Relaxed surfaces of Zr2CI2 (R-3m)

Miller indices refer to the conventional cell with roughly a = 3.5 Å, c = 30.4 Å. A slab's termination, or an adsorbate's site, needn't be the most stable one. Unless it was free, the lattice is the bulk crystal's, which may come from another functional.

A (0001) slab (2 C, 4 I and 4 Zr atoms), relaxed in r2SCAN+rVV10:
10
Lattice="3.6242 0 0 -1.8121 3.1386 0 0 0 31.6665" pbc="T T F"
I 0 0 7.49
Zr 1.812 1.046 9.608
C 0 2.092 10.754
Zr 0 0 11.9
I 1.812 1.046 14.019
I 0 2.092 17.647
Zr 0 0 19.766
C 1.812 1.046 20.913
Zr 0 2.092 22.058
I 0 0 24.177
